Relaxed structures: P6/mmm YB2(10-11) on Fm-3m PbSe(100)

6 cells of YB2(10-11) on 5 of PbSe(100), with [1-210] along [01-3]; the film is strained by +1.2% and −1.7% in the plane and +0.2% along its normal. The learned potential PET-MAD placed the film on the substrate, for up to three pairs of terminations. DFT then relaxed up to 6 Å on each side of the interface, with the rest of the substrate held and the rest of the film rigid, and the same atoms of each slab alone.

The interface (72 B, 40 Pb, 40 Se and 36 Y atoms), relaxed in r2SCAN+rVV10:
188
Lattice="4.3452 8.6904 0 -8.6904 4.3452 0 0 0 50.4" pbc="T T F"
Se -4.348 4.338 7.235
Se -0.002 4.338 7.235
Se -4.348 8.683 7.235
Se -0.003 8.683 7.235
Se -4.348 13.028 7.235
Pb -2.178 2.171 7.255
Pb -6.523 6.516 7.255
Pb -2.178 6.516 7.255
Pb 2.167 6.516 7.255
Pb -2.178 10.861 7.255
Se -2.177 2.169 10.14
Pb -4.349 4.345 10.133
Pb -0.003 4.345 10.133
Se -6.522 6.514 10.14
Se -2.177 6.514 10.14
Se 2.168 6.514 10.14
Pb -4.349 8.69 10.133
Pb -0.003 8.69 10.133
Pb 4.342 8.69 10.133
Se -2.177 10.859 10.14
Se 0 0 13.342
Pb -2.173 2.173 13.342
Se -4.345 4.345 13.342
Se 0 4.345 13.342
Pb -6.518 6.518 13.342
Pb -2.173 6.518 13.342
Pb 2.173 6.518 13.342
Se -4.345 8.69 13.342
Se 0 8.69 13.342
Pb -2.173 10.863 13.342
Pb 0 0 16.414
Se -2.173 2.173 16.414
Pb -4.345 4.345 16.414
Pb 0 4.345 16.414
Se -6.518 6.518 16.414
Se -2.173 6.518 16.414
Se 2.173 6.518 16.414
Pb -4.345 8.69 16.414
Pb 0 8.69 16.414
Se -2.173 10.863 16.414
Se 0 0 19.487
Pb -2.173 2.173 19.487
Se -4.345 4.345 19.487
Se 0 4.345 19.487
Pb -6.518 6.518 19.487
Pb -2.173 6.518 19.487
Pb 2.173 6.518 19.487
Se -4.345 8.69 19.487
Se 0 8.69 19.487
Pb -2.173 10.863 19.487
Pb 0 0 22.559
Se -2.173 2.173 22.559
Pb -4.345 4.345 22.559
Pb 0 4.345 22.559
Se -6.518 6.518 22.559
Se -2.173 6.518 22.559
Se 2.173 6.518 22.559
Pb -4.345 8.69 22.559
Pb 0 8.69 22.559
Se -2.173 10.863 22.559
Se 0.004 0.017 25.546
Pb -6.588 6.399 25.548
Pb -2.145 6.383 25.497
Pb 2.317 6.476 25.47
Se -4.321 4.369 25.557
Se 0.049 4.363 25.557
Se -4.315 8.741 25.582
Se -0.003 8.733 25.603
Pb -2.191 2.17 25.651
Pb -2.114 10.914 25.65
Pb 0.029 7.023 28.013
Pb -4.361 7.59 28.379
Se -2.673 1.867 28.766
Se -6.619 5.725 28.775
Pb -5.306 3.012 28.925
Pb 2.94 7.975 28.926
Pb -0.138 3.183 29.017
Se -1.74 8.88 29.422
Se 2.179 5.063 29.525
Se -2.867 5.438 29.505
Y -7.617 4.417 31.327
Y 0.459 9.395 31.332
B -5.258 3.174 31.409
B 1.299 5.369 31.425
B -3.767 6.037 31.365
Y -1.06 6.525 31.447
Y -6.138 7.216 31.411
B -2.317 8.974 31.416
B -0.12 2.465 31.476
Y -2.505 3.541 31.45
B 2.788 8.221 31.457
Y -4.63 10.139 31.493
B 0.115 4.138 32.046
B -4.96 4.835 32.026
B -3.496 7.727 32.004
B -2.075 10.676 32.032
B -1.298 1.215 32.052
B 1.578 7.033 32.052
B -2.367 1.729 33.473
B -0.92 4.659 33.467
B -5.974 5.358 33.465
B 0.545 7.542 33.475
B -4.53 8.248 33.452
B -3.073 11.166 33.479
Y 0.337 2.209 33.894
Y -4.734 2.928 33.871
Y 1.788 5.098 33.885
Y -3.293 5.823 33.867
Y 3.24 8.006 33.893
Y -1.835 8.734 33.858
B -2.129 3.44 34.221
B -7.186 4.161 34.22
B -0.69 6.348 34.219
B -5.738 7.053 34.22
B 0.774 9.227 34.224
B -4.289 9.95 34.222
B -3.15 3.952 35.77
B -8.213 4.672 35.775
B -1.698 6.849 35.774
B -6.761 7.568 35.778
B -0.25 9.74 35.771
B -5.317 10.461 35.778
Y -1.95 1.54 36.138
Y -0.502 4.437 36.138
Y -5.571 5.161 36.138
Y 0.947 7.334 36.138
Y -4.123 8.058 36.138
Y -2.674 10.955 36.138
B 0.694 2.028 36.515
B -4.376 2.753 36.515
B 2.142 4.925 36.515
B -2.927 5.649 36.515
B 3.591 7.822 36.515
B -1.479 8.546 36.515
B -0.337 2.543 38.061
B -5.406 3.268 38.061
B 1.112 5.44 38.061
B -3.957 6.164 38.061
B 2.56 8.337 38.061
B -2.509 9.061 38.061
Y -2.762 3.756 38.436
Y -7.831 4.481 38.436
Y -1.313 6.653 38.436
Y -6.383 7.377 38.436
Y 0.135 9.55 38.436
Y -4.934 10.274 38.436
B -1.569 1.35 38.802
B -0.12 4.247 38.802
B -5.19 4.971 38.802
B 1.328 7.144 38.802
B -3.741 7.868 38.802
B -2.293 10.765 38.802
B -2.598 1.864 40.401
B -1.149 4.761 40.401
B -6.219 5.485 40.401
B 0.299 7.658 40.401
B -4.77 8.382 40.401
B -3.322 11.279 40.401
Y 0.03 2.36 40.682
Y -5.039 3.084 40.682
Y 1.479 5.257 40.682
Y -3.591 5.981 40.682
Y 2.927 8.153 40.682
Y -2.142 8.878 40.682
B -2.342 3.547 41.107
B -7.411 4.272 41.107
B -0.893 6.444 41.107
B -5.963 7.168 41.107
B 0.555 9.341 41.107
B -4.514 10.065 41.107
B 0.132 0.503 42.697
B 1.58 3.4 42.697
B -3.489 4.124 42.697
B 3.029 6.297 42.697
B -2.041 7.021 42.697
B -0.592 9.918 42.697
B 0.376 2.191 43.131
B -4.693 2.915 43.131
B 1.825 5.088 43.131
B -3.245 5.812 43.131
B 3.273 7.984 43.131
B -1.796 8.709 43.131
Y -2.288 1.714 43.165
Y -0.84 4.611 43.165
Y -5.909 5.335 43.165
Y 0.609 7.508 43.165
Y -4.461 8.232 43.165
Y -3.012 11.129 43.165

The strained slab of P6/mmm YB2(10-11) alone (72 B and 36 Y atoms), relaxed in r2SCAN+rVV10:
108
Lattice="4.3452 8.6904 0 -8.6904 4.3452 0 0 0 25.6" pbc="T T F"
B -0.089 2.43 6.988
B -5.159 3.154 6.988
Y -2.487 3.63 6.96
Y -7.557 4.354 6.96
B 1.359 5.327 6.988
B -3.71 6.052 6.988
Y -1.039 6.526 6.96
Y -6.108 7.25 6.96
B 2.808 8.224 6.988
B -2.262 8.948 6.988
Y 0.409 9.423 6.96
Y -4.66 10.147 6.96
B -1.292 1.221 7.462
B 0.156 4.118 7.462
B -4.913 4.842 7.462
B 1.605 7.015 7.462
B -3.465 7.739 7.462
B -2.016 10.636 7.462
B -2.404 1.777 8.977
B -0.955 4.674 8.977
B -6.025 5.398 8.977
B 0.493 7.571 8.977
B -4.577 8.295 8.978
B -3.128 11.192 8.977
Y 0.317 2.228 9.406
Y -4.753 2.952 9.406
Y 1.765 5.124 9.406
Y -3.304 5.849 9.406
Y 3.213 8.021 9.406
Y -1.856 8.745 9.406
B -2.136 3.454 9.712
B -7.205 4.178 9.712
B -0.687 6.351 9.712
B -5.757 7.074 9.712
B 0.761 9.247 9.712
B -4.308 9.971 9.712
B -3.156 3.964 11.28
B -8.225 4.688 11.28
B -1.707 6.86 11.28
B -6.777 7.585 11.28
B -0.259 9.757 11.28
B -5.328 10.481 11.28
Y -1.95 1.55 11.647
Y -0.501 4.447 11.647
Y -5.571 5.171 11.647
Y 0.947 7.344 11.647
Y -4.122 8.068 11.647
Y -2.674 10.965 11.647
B 0.694 2.039 12.024
B -4.375 2.763 12.024
B 2.142 4.935 12.024
B -2.927 5.66 12.024
B 3.591 7.832 12.024
B -1.479 8.556 12.024
B -0.336 2.554 13.57
B -5.406 3.278 13.57
B 1.112 5.45 13.57
B -3.957 6.175 13.57
B 2.561 8.347 13.57
B -2.509 9.071 13.57
Y -2.761 3.767 13.945
Y -7.831 4.491 13.945
Y -1.313 6.663 13.945
Y -6.383 7.388 13.945
Y 0.135 9.56 13.945
Y -4.934 10.284 13.945
B -1.568 1.361 14.311
B -0.12 4.257 14.311
B -5.189 4.982 14.311
B 1.328 7.154 14.311
B -3.741 7.878 14.311
B -2.293 10.775 14.311
B -2.597 1.874 15.911
B -1.149 4.771 15.911
B -6.218 5.495 15.911
B 0.299 7.668 15.911
B -4.77 8.392 15.911
B -3.322 11.289 15.911
Y 0.031 2.37 16.191
Y -5.039 3.094 16.191
Y 1.479 5.267 16.191
Y -3.59 5.991 16.191
Y 2.927 8.164 16.191
Y -2.142 8.888 16.191
B -2.342 3.558 16.616
B -7.411 4.282 16.616
B -0.893 6.455 16.616
B -5.963 7.179 16.616
B 0.555 9.351 16.616
B -4.514 10.075 16.616
B 0.132 0.513 18.206
B 1.58 3.41 18.206
B -3.489 4.134 18.206
B 3.029 6.307 18.206
B -2.04 7.031 18.206
B -0.592 9.928 18.206
B 0.377 2.201 18.64
B -4.693 2.925 18.64
B 1.825 5.098 18.64
B -3.244 5.822 18.64
B 3.273 7.995 18.64
B -1.796 8.719 18.64
Y -2.288 1.724 18.675
Y -0.839 4.621 18.675
Y -5.909 5.345 18.675
Y 0.609 7.518 18.675
Y -4.46 8.242 18.675
Y -3.012 11.139 18.675
